Relaxed surfaces of SrCa4O5 (R-3m)

Miller indices refer to the conventional cell with roughly a = 3.4 Å, c = 42.0 Å. A slab's termination, or an adsorbate's site, needn't be the most stable one. Unless it was free, the lattice is the bulk crystal's, which may come from another functional.

A (1 0 -1 10) slab with H2O added as an adsorbate (24 Ca, 2 H, 31 O and 6 Sr atoms), relaxed in r2SCAN with the first 20 atoms held:
63
Lattice="6.8805 0 0 0 17.226 0 0 0 20.4304" pbc="T T F"
Sr 1.717 5.179 6.383
Sr 5.157 5.178 6.384
O 3.437 3.34 6.544
O 6.878 3.342 6.541
O 3.436 7.055 6.497
O 6.877 7.053 6.497
Ca 1.717 1.666 6.581
Ca 5.157 1.665 6.581
Ca 1.718 8.764 6.595
Ca 5.158 8.762 6.596
Ca 1.721 12.134 6.644
Ca 5.162 12.132 6.645
O 3.438 13.82 6.642
O 6.878 13.82 6.641
Ca 1.718 15.513 6.609
Ca 5.159 15.511 6.61
O 3.438 17.197 6.609
O 6.877 17.198 6.61
O 3.434 10.44 6.656
O 6.875 10.438 6.656
Ca 3.438 0.003 8.944
Ca 6.877 0.003 8.944
O 1.717 1.694 8.929
O 5.158 1.696 8.928
Ca 3.439 3.403 8.91
Ca 6.875 3.403 8.908
O 1.717 5.073 8.938
O 5.157 5.081 8.937
Sr 0.003 6.926 8.981
Sr 3.432 6.926 8.981
O 1.718 8.776 9.003
O 5.158 8.769 9.008
Ca 3.44 10.445 9.011
Ca 6.876 10.445 9.011
O 1.718 12.153 8.995
O 5.159 12.152 8.993
Ca 3.439 13.846 8.977
Ca 6.878 13.846 8.977
O 1.718 15.536 8.961
O 5.158 15.536 8.961
O 3.437 0.021 11.282
O 6.878 0.021 11.282
Ca 1.716 1.69 11.283
Ca 5.157 1.706 11.283
O 3.438 3.391 11.261
O 6.877 3.391 11.261
Ca 1.716 4.997 11.347
Ca 5.158 5.068 11.34
Ca 1.717 12.211 11.345
Ca 5.158 12.194 11.348
O 3.437 13.88 11.315
O 6.879 13.88 11.315
Ca 1.717 15.563 11.318
Ca 5.157 15.563 11.319
O 6.843 6.788 11.448
O 3.441 10.525 11.382
O 6.876 10.524 11.383
O 3.469 6.789 11.453
Sr 5.159 8.689 11.568
Sr 1.718 8.768 11.568
H 0.904 6.715 12.816
H 2.519 6.706 12.824
O 1.709 6.677 13.429

A (1 0 -1 10) slab with H2O added as an adsorbate (24 Ca, 2 H, 31 O and 6 Sr atoms), relaxed in r2SCAN with the first 20 atoms held:
63
Lattice="6.8805 0 0 0 17.226 0 0 0 20.4304" pbc="T T F"
Sr 1.717 5.179 6.383
Sr 5.157 5.178 6.384
O 3.437 3.34 6.544
O 6.878 3.342 6.541
O 3.436 7.055 6.497
O 6.877 7.053 6.497
Ca 1.717 1.666 6.581
Ca 5.157 1.665 6.581
Ca 1.718 8.764 6.595
Ca 5.158 8.762 6.596
Ca 1.721 12.134 6.644
Ca 5.162 12.132 6.645
O 3.438 13.82 6.642
O 6.878 13.82 6.641
Ca 1.718 15.513 6.609
Ca 5.159 15.511 6.61
O 3.438 17.197 6.609
O 6.877 17.198 6.61
O 3.434 10.44 6.656
O 6.875 10.438 6.656
Ca 3.436 0.001 8.946
Ca 6.876 0.003 8.946
O 1.714 1.697 8.934
O 5.156 1.696 8.932
Ca 3.434 3.402 8.906
Ca 6.879 3.409 8.924
O 1.716 5.079 8.932
O 5.156 5.078 8.942
Sr 0.001 6.919 8.979
Sr 3.438 6.931 8.958
O 1.717 8.77 9.003
O 5.16 8.769 9.001
Ca 3.439 10.443 9.013
Ca 6.879 10.439 9.015
O 1.719 12.149 8.996
O 5.159 12.149 8.997
Ca 3.438 13.843 8.979
Ca 6.878 13.842 8.979
O 1.717 15.535 8.962
O 5.157 15.535 8.963
O 3.434 0.022 11.283
O 6.876 0.018 11.282
Ca 1.715 1.699 11.287
Ca 5.148 1.697 11.286
O 3.432 3.403 11.258
O 6.87 3.373 11.293
Ca 5.103 5.075 11.342
Ca 1.718 12.189 11.349
Ca 5.159 12.188 11.349
O 3.439 13.874 11.317
O 6.878 13.873 11.317
Ca 1.715 15.558 11.32
Ca 5.157 15.557 11.32
Ca 1.794 5.086 11.36
O 3.438 6.79 11.414
O 0.001 10.506 11.388
O 3.44 10.512 11.387
O 6.879 6.83 11.46
Sr 1.731 8.695 11.556
Sr 5.156 8.687 11.563
H 0.039 4.269 12.81
H 0.029 5.876 12.777
O 0.094 5.072 13.396

A (1 0 -1 10) slab with H2O added as an adsorbate (24 Ca, 2 H, 31 O and 6 Sr atoms), relaxed in r2SCAN with the first 20 atoms held:
63
Lattice="6.8805 0 0 0 17.226 0 0 0 20.4304" pbc="T T F"
Sr 1.717 5.179 6.383
Sr 5.157 5.178 6.384
O 3.437 3.34 6.544
O 6.878 3.342 6.541
O 3.436 7.055 6.497
O 6.877 7.053 6.497
Ca 1.717 1.666 6.581
Ca 5.157 1.665 6.581
Ca 1.718 8.764 6.595
Ca 5.158 8.762 6.596
Ca 1.721 12.134 6.644
Ca 5.162 12.132 6.645
O 3.438 13.82 6.642
O 6.878 13.82 6.641
Ca 1.718 15.513 6.609
Ca 5.159 15.511 6.61
O 3.438 17.197 6.609
O 6.877 17.198 6.61
O 3.434 10.44 6.656
O 6.875 10.438 6.656
O 1.717 1.697 8.926
O 5.159 1.697 8.926
Ca 3.438 3.402 8.913
Ca 6.878 3.392 8.89
O 1.719 5.076 8.947
O 5.157 5.076 8.947
Ca 3.438 17.222 8.94
Ca 6.878 17.222 8.942
Sr 3.438 6.947 8.957
Sr 6.878 6.961 9.006
O 1.728 8.765 9.005
O 5.148 8.764 9.005
Ca 3.438 10.439 9.017
Ca 6.879 10.435 9.029
O 1.708 12.16 8.989
O 5.169 12.159 8.989
Ca 3.439 13.841 8.973
Ca 6.879 13.842 8.972
O 1.72 15.542 8.958
O 5.157 15.541 8.958
O 3.438 0.024 11.28
O 6.878 0.024 11.282
Ca 1.723 1.682 11.277
Ca 5.153 1.682 11.277
O 3.438 3.383 11.271
O 6.878 3.371 11.26
Ca 1.656 5.006 11.311
Ca 5.221 5.006 11.311
O 3.439 10.58 11.315
Ca 1.726 12.212 11.339
Ca 5.151 12.212 11.339
O 3.439 13.898 11.312
O 6.879 13.895 11.31
Ca 1.718 15.558 11.314
Ca 5.16 15.558 11.314
O 3.438 6.625 11.429
O 6.879 10.534 11.426
O 6.879 6.755 11.454
Sr 1.718 8.779 11.709
Sr 5.16 8.779 11.709
H 3.439 6.967 12.366
O 3.441 8.185 13.458
H 3.439 8.042 14.403

A (1 0 -1 10) slab with NH3 added as an adsorbate (24 Ca, 3 H, 1 N, 30 O and 6 Sr atoms), relaxed in r2SCAN with the first 20 atoms held:
64
Lattice="6.8805 0 0 0 17.226 0 0 0 20.4304" pbc="T T F"
Sr 1.717 5.179 6.383
Sr 5.157 5.178 6.384
O 3.437 3.34 6.544
O 6.878 3.342 6.541
O 3.436 7.055 6.497
O 6.877 7.053 6.497
Ca 1.717 1.666 6.581
Ca 5.157 1.665 6.581
Ca 1.718 8.764 6.595
Ca 5.158 8.762 6.596
Ca 1.721 12.134 6.644
Ca 5.162 12.132 6.645
O 3.438 13.82 6.642
O 6.878 13.82 6.641
Ca 1.718 15.513 6.609
Ca 5.159 15.511 6.61
O 3.438 17.197 6.609
O 6.877 17.198 6.61
O 3.434 10.44 6.656
O 6.875 10.438 6.656
Ca 0.001 0.005 8.945
O 1.719 1.7 8.934
O 5.157 1.702 8.929
Ca 3.439 3.408 8.914
Ca 6.879 3.409 8.913
O 1.718 5.081 8.93
O 5.159 5.08 8.931
Ca 3.432 0.001 8.956
Sr 3.438 6.925 8.965
Sr 6.879 6.924 8.965
O 1.718 8.769 8.998
O 5.159 8.769 8.998
Ca 3.439 10.44 9.014
Ca 6.879 10.439 9.013
O 1.72 12.148 8.999
O 5.158 12.146 8.995
Ca 0.002 13.843 8.978
Ca 3.432 13.847 8.989
O 1.718 15.537 8.964
O 5.155 15.536 8.965
O 3.458 0.046 11.311
O 6.869 0.034 11.276
Ca 1.717 1.721 11.281
Ca 5.164 1.722 11.277
O 0.002 3.411 11.273
O 3.437 3.412 11.275
Ca 1.72 5.088 11.333
Ca 5.159 5.089 11.333
Ca 1.717 12.177 11.347
Ca 5.164 12.176 11.342
O 3.458 13.855 11.344
O 6.869 13.866 11.309
Ca 5.17 15.562 11.3
O 3.44 6.792 11.435
O 6.879 6.792 11.435
O 0.002 10.501 11.39
O 3.438 10.5 11.391
Ca 1.666 15.562 11.381
Sr 1.72 8.669 11.548
Sr 5.159 8.67 11.548
H 3.221 16.411 13.348
H 3.223 14.762 13.373
N 2.745 15.591 13.731
H 2.794 15.607 14.74

A (1 0 -1 10) slab with NH3 added as an adsorbate (24 Ca, 3 H, 1 N, 30 O and 6 Sr atoms), relaxed in r2SCAN with the first 20 atoms held:
64
Lattice="6.8805 0 0 0 17.226 0 0 0 20.4304" pbc="T T F"
Sr 1.717 5.179 6.383
Sr 5.157 5.178 6.384
O 3.437 3.34 6.544
O 6.878 3.342 6.541
O 3.436 7.055 6.497
O 6.877 7.053 6.497
Ca 1.717 1.666 6.581
Ca 5.157 1.665 6.581
Ca 1.718 8.764 6.595
Ca 5.158 8.762 6.596
Ca 1.721 12.134 6.644
Ca 5.162 12.132 6.645
O 3.438 13.82 6.642
O 6.878 13.82 6.641
Ca 1.718 15.513 6.609
Ca 5.159 15.511 6.61
O 3.438 17.197 6.609
O 6.877 17.198 6.61
O 3.434 10.44 6.656
O 6.875 10.438 6.656
O 1.719 1.698 8.926
O 5.157 1.698 8.927
Ca 3.438 3.391 8.893
Ca 6.878 3.402 8.914
O 1.714 5.077 8.949
O 5.162 5.076 8.949
Ca 3.438 17.221 8.942
Ca 6.878 17.222 8.94
Sr 6.878 6.948 8.958
Sr 3.437 6.956 8.997
O 1.707 8.762 8.999
O 5.168 8.762 9.001
Ca 3.437 10.437 9.025
Ca 6.879 10.437 9.023
O 1.725 12.157 8.99
O 5.151 12.157 8.99
Ca 3.438 13.841 8.974
Ca 6.879 13.84 8.974
O 1.717 15.541 8.958
O 5.159 15.541 8.958
O 3.438 0.026 11.281
O 6.878 0.026 11.28
Ca 1.713 1.681 11.278
Ca 5.164 1.682 11.278
O 3.439 3.372 11.262
O 6.879 3.388 11.27
Ca 1.783 5.006 11.315
Ca 5.096 5.007 11.316
O 6.879 10.567 11.339
Ca 1.712 12.21 11.342
Ca 5.164 12.21 11.341
O 3.438 13.896 11.31
O 6.878 13.897 11.312
Ca 1.719 15.557 11.315
Ca 5.158 15.557 11.315
O 3.44 6.743 11.437
O 3.437 10.543 11.413
O 6.879 6.64 11.456
Sr 1.741 8.768 11.695
Sr 5.136 8.769 11.694
H 6.873 7.057 12.354
N 0.003 8.294 13.626
H 0.003 9.242 14.006
H 6.873 7.709 14.457

A (1 0 -1 10) slab (24 Ca, 30 O and 6 Sr atoms), relaxed in r2SCAN with the first 20 atoms held:
60
Lattice="6.8805 0 0 0 17.226 0 0 0 20.4304" pbc="T T F"
Sr 1.717 5.179 6.383
Sr 5.157 5.178 6.384
O 3.437 3.34 6.544
O 6.878 3.342 6.541
O 3.436 7.055 6.497
O 6.877 7.053 6.497
Ca 1.717 1.666 6.581
Ca 5.157 1.665 6.581
Ca 1.718 8.764 6.595
Ca 5.158 8.762 6.596
Ca 1.721 12.134 6.644
Ca 5.162 12.132 6.645
O 3.438 13.82 6.642
O 6.878 13.82 6.641
Ca 1.718 15.513 6.609
Ca 5.159 15.511 6.61
O 3.438 17.197 6.609
O 6.877 17.198 6.61
O 3.434 10.44 6.656
O 6.875 10.438 6.656
Ca 3.438 0.005 8.947
Ca 6.878 0.006 8.948
O 1.717 1.699 8.932
O 5.158 1.699 8.932
Ca 3.437 3.408 8.915
Ca 6.878 3.409 8.914
O 1.718 5.08 8.933
O 5.157 5.079 8.932
Sr 3.437 6.926 8.967
Sr 6.878 6.925 8.967
O 1.718 8.77 8.999
O 5.158 8.77 8.998
Ca 3.438 10.441 9.016
Ca 6.878 10.44 9.016
O 1.718 12.15 8.997
O 5.159 12.149 8.997
Ca 3.438 13.843 8.98
Ca 6.879 13.843 8.98
O 1.718 15.537 8.964
O 5.158 15.537 8.964
O 3.438 0.027 11.287
O 6.878 0.026 11.288
Ca 1.718 1.715 11.283
Ca 5.158 1.715 11.283
O 3.438 3.407 11.275
O 6.878 3.407 11.274
Ca 1.717 5.086 11.333
Ca 5.158 5.086 11.333
Ca 1.718 12.185 11.348
Ca 5.158 12.184 11.348
O 3.438 13.874 11.321
O 6.878 13.874 11.321
Ca 1.718 15.562 11.318
Ca 5.158 15.562 11.318
O 3.438 6.793 11.434
O 6.878 6.793 11.433
O 3.438 10.505 11.389
O 6.878 10.505 11.389
Sr 1.718 8.672 11.549
Sr 5.158 8.672 11.549
